Crystal record: KInAs (C2/m)

This crystal was derived from RbInAs (C2/m; itself a constructed crystal) by replacing Rb by K.

How was it computed?
PBEsol: plane-wave DFT (VASP), gave the structure
HSE06: hybrid DFT (VASP), at the PBEsol geometry
MACE-MPA-0: machine-learned potential, relaxed for itself
r2SCAN: meta-GGA DFT (VASP), relaxed for itself

Computing times, on virtual CPUs of a shared Intel Xeon server
Method | k-points | One run
PBEsol (VASP) | 6×6×3 | 1.7 min on 1 CPU
r2SCAN (VASP) | 6×6×3 | 5.6 min on 1 CPU
TM (VASP) | 6×6×3 | 67 s on 6 CPUs
r2SCANh (VASP) | 3×3×2 | 97 s on 6 CPUs
HSE06 (VASP) | 4×4×2 | 2.3 min on 16 CPUs
MACE-MPA-0 | n/a | under 1 s on 1 CPU
One run is the wall time to compute the 6-atom cell from scratch, at fixed geometry with those k-points, plus any analysis of its bands, orbitals and charges, which differs between methods. Semilocal runs correct the energies, forces and stresses of HSE06 (VASP) for a coarse k-mesh, and a single run's time leaves them out.

The HSE06 k-mesh is coarse, which can put its gap about 0.05 eV off.

Where are the atoms?
The crystal is monoclinic, C2/m (No. 12), with a = 11.082 Å, b = 4.325 Å, c = 7.776 Å, β = 100.8°. Its sites are As 4i (0.1806, 0, 0.773); K 4i (0.1197, 0, 0.328); In 4i (0.3791, 0, 0.049). K has 4 As at 3.27 to 3.40 Å.

What is known of its stability?
At 0 K, PBEsol finds no imaginary vibration at the zone centre.

What does the calculation predict?
Band gap (eV): PBEsol gives 0.36, HSE06 gives 0.91, r2SCAN gives 0.64
Formation energy (eV/atom): PBEsol gives −0.410, MACE-MPA-0 gives −0.429, r2SCAN gives −0.584
Volume per atom (Å³): PBEsol gives 30.51, MACE-MPA-0 gives 32.13, r2SCAN gives 31.22
Bulk modulus (GPa): PBEsol gives 26, MACE-MPA-0 gives 24, r2SCAN gives 27
Harmonic-mean electron mass (m_e): PBEsol gives 0.158
Harmonic-mean hole mass (m_e): PBEsol gives 0.72, HSE06 gives 0.74, r2SCAN gives 0.73
Shear modulus (GPa): PBEsol gives 11, MACE-MPA-0 gives 8, r2SCAN gives 12

In PBEsol the gap is indirect; the valence edge is mainly As p.